Relaxed point defects in LaPtRuSi2 (P4/nmm)

Each is one defect in a periodic cell, named by the atoms that it adds and removes. Nearby atoms may have rearranged, and its site needn't be the most stable one. Unless it was free, the lattice is the bulk crystal's, which may come from another functional.

One La vacancy (La9Pt10Ru10Si20), relaxed in r2SCAN:
49
Lattice="-4.2924 -8.5847 0 -8.5847 4.2924 0 8.5847 4.2924 -9.7162" pbc="T T T"
Ru 3.243 -3.222 -9.666
Ru 1.074 -1.069 -9.707
Ru 5.363 -1.084 -9.687
Ru -1.092 1.079 -9.687
Ru 5.369 3.195 -9.714
Ru 3.238 5.367 -9.715
Ru 1.078 7.529 -9.689
Si -1.073 -1.068 -8.617
Si 3.219 -1.067 -8.617
Si -1.071 3.227 -8.627
Si 3.215 3.216 -8.641
Si -1.067 7.503 -8.617
La 1.081 -3.229 -7.319
La 1.066 1.081 -7.327
La 5.36 1.069 -7.328
La 1.085 5.374 -7.326
Pt -5.339 -1.055 -6.077
Pt 3.243 -1.099 -6.082
Pt -1.094 -1.045 -6.078
Pt -1.103 3.201 -6.086
Pt 3.214 3.219 -6.058
Si -5.362 -3.224 -4.885
Si -1.067 -3.205 -4.866
Si -7.503 -1.082 -4.868
Si 1.076 -1.076 -4.887
Si -3.213 -1.001 -4.874
Si -5.297 1.072 -4.876
Si -1.15 1.081 -4.879
Si 3.218 1.056 -4.873
Si -3.222 3.148 -4.872
Si 1.052 3.231 -4.871
Pt -7.498 -3.236 -3.703
Pt -3.23 -3.202 -3.699
Pt -7.495 1.083 -3.703
Pt 1.057 1.063 -3.716
Pt -3.222 1.073 -3.573
La -5.352 -5.381 -2.397
La -1.094 -5.378 -2.409
La -5.374 -1.076 -2.407
La -1.051 -1.061 -2.398
La -5.379 3.242 -2.399
Si -3.223 -7.507 -1.082
Si -3.22 -3.254 -1.1
Si -7.555 -3.218 -1.098
Si -7.501 1.111 -1.1
Si -3.174 1.069 -1.049
Ru -5.384 -3.219 -0.017
Ru -7.513 -1.055 -0.017
Ru -9.653 1.075 -0.011

One Ru vacancy (La10Pt10Ru9Si20), relaxed in r2SCAN:
49
Lattice="-4.2924 -8.5847 0 -8.5847 4.2924 0 8.5847 4.2924 -9.7162" pbc="T T T"
Ru 3.215 -3.222 -9.691
Ru 3.224 1.078 -9.697
Ru 1.082 3.23 -9.713
Ru 1.065 7.501 -9.712
Si -1.07 -1.123 -8.638
Si 3.219 -1.071 -8.59
Si 3.231 3.232 -8.603
Si -1.078 3.264 -8.64
Si -1.084 7.499 -8.599
La 1.077 -3.237 -7.272
La -3.225 1.073 -7.341
La 1.088 1.076 -7.349
La 5.361 1.087 -7.279
La 1.067 5.358 -7.275
Pt -1.064 -1.05 -6.091
Pt -1.076 3.2 -6.085
Pt -5.368 -1.079 -6.037
Pt 3.216 -1.061 -6.045
Pt 3.217 3.211 -6.04
Si -5.394 -3.246 -4.858
Si -1.074 -3.201 -4.877
Si -3.203 -1.068 -4.876
Si 1.068 -1.056 -4.857
Si -5.351 1.081 -4.858
Si -1.041 1.073 -4.861
Si -3.216 3.228 -4.863
Si 1.062 3.197 -4.857
Si -7.518 -1.086 -4.835
Si 3.21 1.078 -4.838
Pt -3.221 -3.222 -3.684
Pt -7.514 1.078 -3.675
Pt -3.203 1.078 -3.677
Pt -7.528 -3.226 -3.625
Pt 1.085 1.069 -3.62
La -5.366 -5.367 -2.433
La -9.666 -1.051 -2.375
La -5.344 -1.075 -2.445
La -1.088 -1.072 -2.437
La -5.362 3.206 -2.374
Si -3.263 -7.516 -1.071
Si -7.469 -3.214 -1.076
Si -3.232 -3.206 -1.118
Si -7.507 1.073 -1.129
Si -3.204 1.06 -1.113
Ru -7.502 -5.374 -0.003
Ru -3.23 -5.355 -0.005
Ru -3.218 -1.073 0
Ru -9.66 1.078 -0.022
Ru -5.359 1.066 -0.022

One Pt vacancy (La10Pt9Ru10Si20), relaxed in r2SCAN:
49
Lattice="-4.2924 -8.5847 0 -8.5847 4.2924 0 8.5847 4.2924 -9.7162" pbc="T T T"
Ru 3.231 -3.215 -9.693
Ru 1.071 -1.057 -9.683
Ru 3.22 1.077 -9.71
Ru 1.074 3.212 -9.71
Ru 5.362 3.204 -9.68
Ru -1.069 5.365 -9.714
Ru 3.2 5.361 -9.677
Si -1.079 -1.069 -8.596
Si 3.222 -1.059 -8.595
Si -1.071 3.221 -8.619
Si 3.21 3.209 -8.578
Si -1.068 7.501 -8.599
La -3.224 1.071 -7.416
La 1.054 1.068 -7.272
La -3.22 5.35 -7.275
La 1.082 5.386 -7.275
La 1.095 -3.218 -7.239
Pt -1.084 3.207 -6.06
Pt -5.351 -1.062 -6.036
Pt 3.25 -1.093 -6.027
Pt -1.098 -1.048 -6.029
Pt 3.212 3.218 -6.014
Si -5.365 -3.228 -4.854
Si -1.006 -3.209 -4.836
Si -7.507 -1.147 -4.833
Si 1.076 -1.07 -4.848
Si -3.22 -0.858 -4.783
Si -5.147 1.059 -4.778
Si -1.303 1.092 -4.781
Si 3.147 1.062 -4.835
Si -3.205 2.993 -4.78
Si 1.054 3.299 -4.837
Pt -7.541 -3.322 -3.689
Pt -3.191 -3.12 -3.683
Pt -7.421 1.041 -3.685
Pt 0.973 1.111 -3.694
La -5.365 -5.347 -2.409
La -9.659 -1.073 -2.418
La -5.368 -1.089 -2.417
La -1.059 -1.062 -2.416
La -5.384 3.211 -2.417
Si -3.223 -7.503 -1.118
Si -7.514 -3.222 -1.099
Si -3.214 -3.209 -1.099
Si -7.508 1.061 -1.1
Si -3.227 1.073 -0.884
Ru -3.22 -5.355 -0.007
Ru -9.66 -3.219 -0.008
Ru -7.512 3.217 -0.009

One Si vacancy (La10Pt10Ru10Si19), relaxed in r2SCAN:
49
Lattice="-4.2924 -8.5847 0 -8.5847 4.2924 0 8.5847 4.2924 -9.7162" pbc="T T T"
Ru 3.218 1.07 -9.714
Ru 1.073 3.218 -9.713
Ru -1.073 5.368 -9.703
Si -1.075 -1.06 -8.623
Si 3.216 -1.073 -8.616
Si -1.075 3.207 -8.62
Si 3.22 3.215 -8.619
Si -1.071 7.52 -8.616
La 1.072 -3.208 -7.317
La -3.186 1.071 -7.28
La 1.044 1.074 -7.281
La 5.369 1.062 -7.315
La 1.073 5.364 -7.305
Pt -5.366 -1.111 -6.054
Pt -1.077 -1.123 -6.082
Pt 3.217 -1.073 -6.055
Pt -1.075 3.265 -6.079
Pt 3.215 3.259 -6.054
Si -7.513 -1.073 -4.856
Si -3.186 -1.033 -4.863
Si 1.026 -1.039 -4.856
Si -5.376 1.061 -4.913
Si 3.235 1.084 -4.911
Si -3.181 3.182 -4.855
Si 1.034 3.181 -4.861
Si -5.37 -3.209 -4.804
Si -1.061 -3.229 -4.805
Pt -7.546 -3.222 -3.661
Pt -3.215 -3.219 -3.656
Pt -7.472 1.074 -3.658
Pt -3.268 1.07 -3.639
Pt 1.122 1.073 -3.646
La -5.366 -5.396 -2.436
La -9.669 -1.071 -2.401
La -5.354 -1.074 -2.4
La -1.075 -1.042 -2.437
La -5.371 3.215 -2.415
Si -3.231 -7.513 -1.103
Si -7.504 -3.222 -1.102
Si -3.219 -3.221 -1.093
Si -7.516 1.076 -1.094
Si -3.206 1.08 -1.098
Ru -5.361 -7.509 -0.001
Ru -7.511 -5.362 -0.001
Ru -3.222 -5.368 0
Ru -9.658 -3.219 -0.016
Ru -3.218 -1.071 -0.004
Ru -5.362 1.077 0
Ru -7.513 3.222 -0.001
